Relaxed surfaces of SmBi3O6 (Ia-3)

Miller indices refer to the conventional cell with roughly a = 11.0 Å. A slab's termination, or an adsorbate's site, needn't be the most stable one. Unless it was free, the lattice is the bulk crystal's, which may come from another functional.

A (110) slab (24 Bi, 48 O and 8 Sm atoms), relaxed in r2SCAN with the first 33 atoms held:
80
Lattice="9.5751 0 0 -3.1917 9.0275 0 0 0 29.8309" pbc="T T F"
Bi 8.131 1.342 11.895
Bi 1.747 5.856 11.895
O 2.042 3.639 11.979
Bi 4.636 3.492 12.08
O 0.87 8.297 12.073
O 0.87 0.775 12.15
O 4.061 8.983 13.416
O -2.46 7.12 13.587
O 3.923 1.855 13.678
Bi 7.828 4.621 13.664
Sm 1.596 2.257 13.849
Sm 4.788 6.771 13.849
O -0.732 2.659 14.021
Bi 1.747 8.921 14.035
O 2.46 6.421 14.112
O 5.514 4.559 14.283
O 2.322 3.738 15.548
Bi 8.131 1.021 15.618
O -0.87 5.244 15.626
O 1.149 0.874 15.719
Bi 4.636 3.171 15.804
Bi -1.747 7.685 15.804
O 0.441 8.146 15.888
Bi 1.445 5.749 15.989
O 5.234 7.699 15.982
O 5.942 1.179 16.06
O 5.652 4.461 17.325
O 8.426 2.203 17.496
Bi 1.445 2.364 17.573
O 2.75 6.967 17.587
Sm 4.788 0 17.758
Sm -1.596 4.514 17.758
O 3.633 2.06 17.93
O 5.551 0.707 7.841
Bi 1.668 5.67 7.916
Bi 4.624 3.23 8.067
Bi -1.854 7.53 8.091
Bi 7.576 1.219 8.218
O 5.643 8.296 8.215
O 4.357 5.332 8.376
O -0.376 5.729 8.443
O 6.65 3.376 8.522
O 1.921 3.764 8.641
O -0.785 8.834 9.333
O 2.06 6.807 9.638
Bi 4.709 6.899 9.726
Sm 4.695 0.057 9.794
O -0.456 2.458 9.941
O 6.937 6.541 9.853
O 4.255 2.413 10.013
Sm -1.552 4.44 9.956
O 6.983 0.481 10.18
Bi 1.665 2.273 10.162
Bi -1.405 7.828 11.748
O 6.862 3.335 11.764
O 4.438 5.704 11.804
O -0.405 5.427 11.878
Bi 4.991 6.607 17.869
O -2.086 6.79 17.957
O 0.764 4.522 18.138
O 0.934 1.339 19.53
Bi 4.858 3.086 19.552
O 5.722 0.909 19.73
O 0.565 7.962 19.689
Bi 8.153 1.34 19.754
O 7.57 3.713 19.922
Bi 1.722 5.819 19.871
O 3.95 5.224 19.953
O 5.358 8.076 20.025
Bi -1.819 7.838 20.164
O 3.655 2.483 21.137
O 0.676 4.426 21.349
Bi 4.522 0.009 21.434
O 7.042 6.154 21.444
Sm 1.496 2.081 21.531
Sm 4.736 6.598 21.454
O 2.593 7.216 21.606
O 8.747 1.948 21.788
Bi -1.369 4.175 21.854
O -0.947 9.014 21.885

A (111) slab (48 Bi, 96 O and 16 Sm atoms), relaxed in r2SCAN with the first 74 atoms held:
160
Lattice="15.6362 0 0 7.8181 13.5413 0 0 0 27.3444" pbc="T T F"
O 7.385 0.053 11.212
O 11.898 6.369 11.212
O 4.171 7.12 11.212
O 13.504 3.783 11.35
O 21.244 9.803 11.35
O 12.161 13.496 11.35
O 15.374 6.825 11.63
O 17.675 9.902 11.63
O 13.859 10.356 11.63
Bi 9.587 1.235 11.925
Bi 4.094 4.621 11.925
Bi 9.773 7.685 11.925
Bi 17.591 7.685 11.925
Bi 13.496 8.006 11.925
Bi 15.821 11.391 11.925
Sm 7.818 4.514 12.076
Sm 15.636 4.514 12.076
Sm 11.727 11.284 12.076
Sm 19.545 11.284 12.076
Bi 2.14 1.021 12.228
Bi 5.864 1.342 12.228
Bi 13.682 1.342 12.228
Bi 11.542 4.407 12.228
Bi 6.049 7.792 12.228
Bi 7.633 11.177 12.228
O 15.898 2.203 12.523
O 9.595 12.213 12.523
O 21.415 12.667 12.523
O 17.768 5.244 12.803
O 11.294 9.073 12.803
O 17.846 12.766 12.803
O 11.465 1.908 12.941
O 3.738 2.659 12.941
O 8.252 8.975 12.941
O 7.989 2.453 13.231
O 5.948 5.396 13.231
O 9.517 5.692 13.231
O 13.937 7.849 14.113
O 17.506 8.146 14.113
O 15.465 11.088 14.113
O 15.203 4.566 14.404
O 19.716 10.883 14.404
O 11.989 11.634 14.404
O 5.608 0.775 14.542
O 12.161 4.469 14.542
O 5.686 8.297 14.542
O 2.039 0.874 14.821
O 13.859 1.329 14.821
O 7.556 11.338 14.821
Bi 15.821 2.364 15.117
Bi 17.405 5.749 15.117
Bi 11.912 9.135 15.117
Bi 9.773 12.199 15.117
Bi 17.591 12.199 15.117
Bi 21.314 12.52 15.117
Sm 3.909 2.257 15.268
Sm 11.727 2.257 15.268
Sm 7.818 9.028 15.268
Sm 15.636 9.028 15.268
Bi 7.633 2.15 15.419
Bi 9.958 5.535 15.419
Bi 5.864 5.856 15.419
Bi 13.682 5.856 15.419
Bi 19.36 8.921 15.419
Bi 13.867 12.306 15.419
O 9.595 3.185 15.715
O 5.779 3.639 15.715
O 8.08 6.717 15.715
O 11.294 0.045 15.994
O 2.21 3.738 15.994
O 9.95 9.758 15.994
O 19.283 6.421 16.132
O 11.556 7.172 16.132
O 16.07 13.489 16.132
O 15.545 2.117 8.01
O 21.667 12.404 8.01
O 9.697 12.562 8.01
O 4.13 2.022 8.494
O 7.226 1.984 8.464
O 11.82 2.566 8.494
O 10.305 5.266 8.464
O 13.595 5.437 8.509
O 5.923 6.291 8.464
O 7.505 8.953 8.494
O 19.766 9.055 8.509
O 13.548 12.591 8.509
Sm 0 0 8.748
Bi 12.007 0.038 8.726
Bi 1.848 3.124 8.726
Bi 9.849 3.258 8.713
Bi 5.715 3.383 8.713
Bi 7.89 6.9 8.713
Bi 9.599 10.379 8.726
Sm 11.752 6.761 9.045
Sm 19.541 6.797 9.045
Sm 15.616 13.524 9.045
Bi 13.828 3.282 9.054
Bi 15.337 6.573 9.132
Bi 17.912 9.996 9.132
Bi 21.516 10.335 9.054
Bi 13.659 10.514 9.132
Bi 11.564 13.466 9.054
O 17.424 7.91 9.493
O 13.775 8.038 9.493
O 15.71 11.134 9.493
O 9.943 0.604 9.731
O 3.37 4.628 9.731
O 10.141 8.309 9.731
O 16.052 4.46 9.836
O 11.473 10.951 9.836
O 19.383 11.672 9.836
O 13.532 0.776 10.053
O 1.724 1.434 10.053
O 8.198 11.331 10.053
O 6.109 3.357 10.854
O 9.675 3.612 10.854
O 7.67 6.572 10.854
O 15.784 6.969 16.491
O 13.78 9.929 16.491
O 17.345 10.185 16.491
O 15.256 2.211 17.291
O 21.73 12.107 17.291
O 9.923 12.765 17.291
O 4.071 1.87 17.508
O 11.982 2.591 17.508
O 7.402 9.081 17.508
O 13.313 5.232 17.614
O 20.085 8.913 17.614
O 13.511 12.937 17.614
O 7.744 2.407 17.851
O 9.68 5.503 17.851
O 6.031 5.631 17.851
Bi 9.795 3.028 18.212
Bi 5.543 3.545 18.212
Bi 8.117 6.969 18.212
Sm 7.839 0.017 18.299
Bi 11.89 0.075 18.291
Bi 1.938 3.207 18.291
Sm 3.914 6.744 18.299
Sm 11.702 6.78 18.299
Bi 9.626 10.26 18.291
Sm 0 0 18.596
Bi 13.855 3.162 18.618
Bi 15.564 6.641 18.631
Bi 17.739 10.159 18.631
Bi 13.605 10.283 18.631
Bi 21.606 10.418 18.618
Bi 11.447 13.503 18.618
O 9.907 0.951 18.835
O 3.688 4.487 18.835
O 9.86 8.104 18.835
O 15.95 4.588 18.85
O 17.531 7.25 18.881
O 13.15 8.275 18.881
O 11.635 10.976 18.85
O 19.324 11.519 18.85
O 16.228 11.557 18.881
O 13.757 0.979 19.334
O 1.788 1.138 19.334
O 7.91 11.424 19.334

A (211) slab (36 Bi, 72 O and 12 Sm atoms), relaxed in r2SCAN with the first 50 atoms held:
120
Lattice="9.5751 0 0 0 15.6362 0 0 0 29.4613" pbc="T T F"
O 7.253 9.517 12.244
O 2.322 13.859 12.199
O 7.533 5.948 12.343
O 2.75 2.039 12.35
Bi 4.939 6.049 12.49
O 2.75 5.608 12.647
Bi 4.636 13.496 12.704
Bi 4.939 1.955 12.811
O 7.533 2.132 12.797
Bi 4.939 9.773 12.811
O 0.732 7.989 13.323
O 5.652 15.374 13.376
O 0.441 3.738 13.529
Bi 8.131 11.542 13.618
Sm 7.979 0 13.725
O 5.234 4.171 13.671
Sm 7.979 7.818 13.725
Bi 7.828 4.094 13.832
O 1.149 11.465 13.779
O 5.942 11.898 13.922
O 0.732 0.262 14.074
O 5.652 7.647 14.127
Bi 1.445 5.864 14.64
Bi 1.445 13.682 14.64
Bi 1.747 2.14 14.747
O 8.426 13.504 14.653
O 3.633 10.028 14.804
Bi 1.445 9.587 14.961
O 8.426 9.688 15.108
O 3.633 13.597 15.1
O 8.706 6.119 15.207
O 4.061 1.777 15.252
O 7.253 0.434 15.937
O 2.46 4.343 15.929
Bi 4.939 15.451 15.875
O 7.115 3.475 16.035
Sm 4.788 3.909 15.982
O 2.322 7.385 16.027
Sm 4.788 11.727 15.982
Bi 4.636 8.003 16.089
O 5.514 6.041 16.713
O 0.87 1.699 16.758
O 5.942 9.857 16.864
O 1.149 13.766 16.856
Bi 8.131 13.867 17.004
Bi 7.828 5.678 17.218
O 5.942 13.426 17.161
Bi 8.131 1.955 17.324
Bi 8.131 9.773 17.324
O 1.149 9.95 17.311
O 4.157 1.808 7.9
Bi 1.862 13.839 8.18
O 3.933 13.884 8.182
Bi 2.074 2.073 8.402
Bi 1.897 9.568 8.463
O 3.988 9.794 8.592
O 7.203 0.104 9.031
O 2.414 7.553 9.03
O 2.047 11.857 8.98
Sm 4.946 0.044 9.12
Bi 5.056 3.627 9.081
O 2.489 0.235 9.442
Sm 4.69 7.724 9.401
Bi 4.583 11.792 9.407
O 6.642 11.221 9.54
O 2.925 3.629 9.558
O 6.86 8.152 9.604
O 7.462 3.81 9.746
O 0.736 13.925 9.994
Bi 7.811 13.776 10.101
O 0.541 2.2 10.18
Bi 7.931 5.84 10.204
Bi 7.966 9.821 10.225
O 5.084 5.586 10.257
Bi 7.901 1.796 10.444
O 5.32 2.048 10.538
O 1.3 9.672 10.503
O 0.397 5.698 10.772
O 5.606 13.937 10.753
Bi 1.746 7.504 11.256
Sm 1.424 11.916 11.299
Bi 1.3 0.001 11.367
Sm 1.615 3.836 11.465
O 4.1 8.183 11.497
O 3.912 11.334 11.493
O 8.704 12.081 11.555
O 8.471 15.088 11.625
O 4.024 0.306 17.959
Bi 1.782 3.74 18.103
O 3.823 11.38 18.082
O 8.599 11.906 18.13
O 8.779 7.495 18.175
Bi 1.558 11.88 18.228
Sm 1.556 0.069 18.315
O 4.2 3.685 18.259
Sm 1.702 7.847 18.357
O 9.029 4.156 18.457
O 4.006 8.193 18.576
O 6.549 2.446 18.842
O 8.835 15.542 18.828
O 2.304 5.75 18.913
Bi 4.592 5.818 18.951
Bi 5.081 9.998 19.101
Bi 4.911 13.71 19.151
O 2.236 1.942 19.423
Bi 4.484 1.759 19.467
O 6.667 5.634 19.792
O 7.471 9.489 19.917
O 1.989 14.111 19.93
O 6.122 12.198 19.995
O 5.965 15.324 20.017
Sm 7.723 3.689 20.183
Bi 8.453 7.65 20.343
O 0.775 8.326 20.331
O 1.049 11.37 20.339
Sm 8.227 11.611 20.363
Bi 7.957 15.543 20.814
O 8.048 1.884 21.374
Bi 1.535 12.983 21.59
O 9.076 13.231 21.711

A (210) slab (60 Bi, 120 O and 20 Sm atoms), relaxed in r2SCAN with the first 72 atoms held:
200
Lattice="11.0564 0 0 0 24.7229 0 0 0 28.4065" pbc="T T F"
O 4.393 2.014 12.019
O 1.135 14.375 12.019
O 9.308 1.631 12.243
O 9.308 7.816 12.234
O 7.277 13.993 12.243
O 7.277 20.178 12.234
O 1.377 8.473 12.292
O 4.151 20.834 12.292
Bi 2.764 0.117 12.733
O 1.377 2.071 12.734
O 4.393 7.867 12.675
Bi 2.764 12.479 12.733
O 4.151 14.433 12.734
O 1.135 20.228 12.675
Bi 5.528 5.946 12.85
Bi 0 18.308 12.85
Bi 0 6.415 13.084
Bi 5.528 18.777 13.084
O 6.906 10.29 13.201
Bi 8.292 12.244 13.202
O 9.679 22.651 13.201
Bi 8.292 24.606 13.202
O 9.921 4.494 13.26
O 6.663 16.856 13.26
O 6.906 3.888 13.642
O 9.679 16.25 13.642
O 3.78 4.545 13.7
O 3.78 10.73 13.691
O 1.748 16.907 13.7
O 1.748 23.092 13.691
O 9.921 10.348 13.915
O 6.663 22.709 13.915
Bi 5.266 2.472 14.203
Bi 10.794 2.472 14.203
Sm 2.764 8.653 14.203
Sm 8.292 8.653 14.203
Bi 0.262 14.834 14.203
Bi 5.79 14.834 14.203
Sm 2.764 21.014 14.203
Sm 8.292 21.014 14.203
O 6.663 6.958 14.492
O 9.921 19.32 14.492
O 3.78 0.399 14.707
O 1.748 6.576 14.715
O 1.748 12.761 14.707
O 3.78 18.937 14.715
O 6.906 1.056 14.764
O 9.679 13.418 14.764
O 9.921 0.45 15.147
O 6.663 12.812 15.147
Bi 8.292 5.062 15.205
O 9.679 7.016 15.206
Bi 8.292 17.423 15.205
O 6.906 19.378 15.206
Bi 5.528 10.891 15.322
Bi 0 23.252 15.322
Bi 0 11.36 15.557
Bi 5.528 23.721 15.557
O 1.377 2.873 15.673
Bi 2.764 4.827 15.674
O 1.135 9.439 15.732
O 4.151 15.235 15.673
Bi 2.764 17.189 15.674
O 4.393 21.801 15.732
O 4.151 8.833 16.114
O 1.377 21.195 16.114
O 9.308 3.313 16.164
O 7.277 9.49 16.172
O 7.277 15.675 16.164
O 9.308 21.851 16.172
O 4.393 2.931 16.387
O 1.135 15.292 16.387
Bi 2.835 2.532 7.938
O 1.262 10.226 7.946
Bi 2.693 14.893 7.938
O 4.267 22.587 7.946
Bi 0.039 8.614 7.992
Bi 5.489 20.975 7.992
O 4.603 3.517 8.106
O 0.925 15.878 8.106
O 3.549 0.913 8.984
O 1.98 13.274 8.984
O 9.561 0.652 9.118
O 7.024 13.013 9.118
O 1.247 7.454 9.215
O 4.281 19.816 9.215
Bi 5.788 4.753 9.335
O 9.62 6.461 9.322
Bi 10.796 17.115 9.335
O 6.964 18.822 9.322
Bi 0.202 5.117 9.381
Sm 2.67 11.091 9.379
Sm 8.301 11.307 9.429
Bi 5.327 17.479 9.381
Sm 2.858 23.453 9.379
Sm 8.283 23.669 9.429
O 9.886 9.51 9.486
O 6.699 21.871 9.486
O 1.916 3.184 9.649
O 3.613 15.545 9.649
O 3.65 9.188 10.015
O 1.878 21.55 10.015
O 9.949 3.657 10.162
O 6.929 9.933 10.19
O 6.636 16.018 10.162
O 9.656 22.294 10.19
Bi 5.405 1.163 10.348
O 6.567 3.079 10.323
Bi 0.123 13.524 10.348
O 10.017 15.44 10.323
Bi 8.236 7.555 10.391
Bi 8.349 19.917 10.391
Bi 10.825 1.552 10.487
Bi 5.759 13.914 10.487
O 4.319 5.1 10.743
O 1.21 17.461 10.743
Bi 2.754 7.474 10.798
O 4.407 11.892 10.845
Bi 2.774 19.835 10.798
O 1.121 24.254 10.845
O 1.27 11.403 11.133
O 4.258 23.765 11.133
O 7.284 5.793 11.247
O 9.301 18.154 11.247
O 9.434 11.999 11.251
O 7.151 24.36 11.251
O 1.061 5.373 11.354
O 4.467 17.734 11.354
Bi 5.271 9.984 11.574
Bi 0.257 22.346 11.574
Sm 2.711 3.73 11.745
Sm 8.326 3.736 11.724
Bi 10.765 9.926 11.71
Sm 2.817 16.091 11.745
Sm 8.258 16.098 11.724
Bi 5.819 22.288 11.71
Sm 2.711 1.215 16.662
Sm 8.326 1.208 16.683
Bi 5.819 7.38 16.697
Sm 2.817 13.576 16.662
Sm 8.258 13.57 16.683
Bi 10.765 19.741 16.697
Bi 0.257 7.322 16.832
Bi 5.271 19.683 16.832
O 4.467 11.933 17.052
O 1.061 24.295 17.052
O 7.151 5.307 17.156
O 9.301 11.513 17.159
O 9.434 17.669 17.156
O 7.284 23.875 17.159
O 4.258 5.903 17.274
O 1.27 18.264 17.274
O 1.121 5.414 17.561
Bi 2.774 9.832 17.609
O 4.407 17.775 17.561
Bi 2.754 22.193 17.609
O 1.21 12.206 17.663
O 4.319 24.568 17.663
Bi 10.825 3.392 17.92
Bi 5.759 15.754 17.92
Bi 8.349 9.751 18.015
Bi 8.236 22.112 18.015
O 6.567 1.866 18.083
Bi 5.405 3.782 18.058
O 10.017 14.227 18.083
Bi 0.123 16.143 18.058
O 9.949 1.288 18.245
O 9.656 7.373 18.217
O 6.636 13.649 18.245
O 6.929 19.735 18.217
O 1.878 8.118 18.392
O 3.65 20.479 18.392
O 1.916 1.761 18.758
O 3.613 14.122 18.758
O 6.699 7.796 18.92
O 9.886 20.158 18.92
Sm 8.283 5.999 18.977
Sm 2.858 6.215 19.028
Bi 5.327 12.189 19.026
Sm 8.301 18.36 18.977
Sm 2.67 18.576 19.028
Bi 0.202 24.55 19.026
Bi 5.788 0.191 19.071
O 6.964 10.845 19.085
Bi 10.796 12.553 19.071
O 9.62 23.207 19.085
O 4.281 9.852 19.192
O 1.247 22.213 19.192
O 9.561 4.293 19.289
O 7.024 16.654 19.289
O 3.549 4.032 19.422
O 1.98 16.393 19.422
O 4.603 1.428 20.3
O 0.925 13.79 20.3
Bi 5.489 8.692 20.415
Bi 0.039 21.054 20.415
Bi 2.835 2.413 20.468
O 4.267 7.08 20.461
Bi 2.693 14.774 20.468
O 1.262 19.442 20.461
